Relaxed crystal structures

CuSCN (R3m), relaxed in r2SCAN:
{"group": "R3m", "cell": {"a": 3.788, "c": 16.375}, "sites": [["Cu", "3a", 0, 0, 0], ["N", "3a", 0, 0, 0.115], ["C", "3a", 0, 0, 0.1862], ["S", "3a", 0, 0, 0.2876]]}

CuGePS (Pca21), relaxed in r2SCAN:
{"group": "Pca2_1", "cell": {"a": 6.476, "b": 7.486, "c": 6.182}, "sites": [["Cu", "4a", 0.0872, 0.6317, 0], ["Ge", "4a", 0.0758, 0.1275, -0.0263], ["P", "4a", 0.0797, 0.1381, 0.357], ["S", "4a", 0.0779, 0.621, 0.371]]}

CuSiPS (Pca21), relaxed in r2SCAN:
{"group": "Pca2_1", "cell": {"a": 6.344, "b": 7.363, "c": 6.066}, "sites": [["Cu", "4a", 0.0854, 0.6395, 0], ["Si", "4a", 0.0757, 0.128, -0.0295], ["P", "4a", 0.0863, 0.1271, 0.3489], ["S", "4a", 0.0706, 0.6265, 0.3757]]}

CuSiPS (Pmn21), relaxed in r2SCAN:
{"group": "Pmn2_1", "cell": {"a": 3.652, "b": 7.363, "c": 5.265}, "sites": [["Cu", "2a", 0, 0.6392, 0.027], ["Si", "2a", 0, 0.1285, -0.0052], ["P", "2a", 0, 0.8724, 0.7568], ["S", "2a", 0, 0.3753, 0.7914]]}

CuBSeS (Cc), relaxed in r2SCAN:
{"group": "Cc", "cell": {"a": 7.272, "b": 7.271, "c": 5.983, "beta": 128.77}, "sites": [["Cu", "4a", 0.992, 0.8871, 0], ["B", "4a", 0.5137, 0.865, -0.0012], ["S", "4a", 0.8565, 0.8481, 0.2483], ["Se", "4a", 0.9068, 0.3978, 0.2498]]}

CuSiPS (Pmn21), relaxed in r2SCAN:
{"group": "Pmn2_1", "cell": {"a": 3.638, "b": 6.409, "c": 6.07}, "sites": [["Cu", "2a", 0, 0.4063, 0.527], ["Si", "2a", 0, 0.0951, -0.0034], ["P", "2a", 0, 0.0898, 0.3764], ["S", "2a", 0, 0.4104, 0.9005]]}

BaCuSF (P4/nmm), relaxed in r2SCAN:
{"group": "P4/nmm", "origin": 2, "cell": {"a": 4.091, "c": 9.075}, "sites": [["Ba", "2c", 0.25, 0.25, 0.179], ["Cu", "2b", 0.75, 0.25, 0.5], ["S", "2c", 0.25, 0.25, 0.6434], ["F", "2a", 0.75, 0.25, 0]]}

CuSiAsS (Pca21), relaxed in r2SCAN:
{"group": "Pca2_1", "cell": {"a": 6.505, "b": 7.501, "c": 6.235}, "sites": [["Cu", "4a", 0.0979, 0.6229, 0], ["Si", "4a", 0.0703, 0.1336, -0.0458], ["As", "4a", 0.0824, 0.1362, 0.3381], ["S", "4a", 0.0726, 0.6237, 0.3655]]}

CuSiPS (R3m), relaxed in r2SCAN:
{"group": "R3m", "cell": {"a": 3.674, "c": 18.167}, "sites": [["Cu", "3a", 0, 0, 0], ["P", "3a", 0, 0, 0.1224], ["Si", "3a", 0, 0, 0.507], ["S", "3a", 0, 0, 0.6223]]}

CuSiAsS (R3m), relaxed in r2SCAN:
{"group": "R3m", "cell": {"a": 3.774, "c": 18.503}, "sites": [["Cu", "3a", 0, 0, 0], ["As", "3a", 0, 0, 0.1292], ["Si", "3a", 0, 0, 0.5176], ["S", "3a", 0, 0, 0.6314]]}
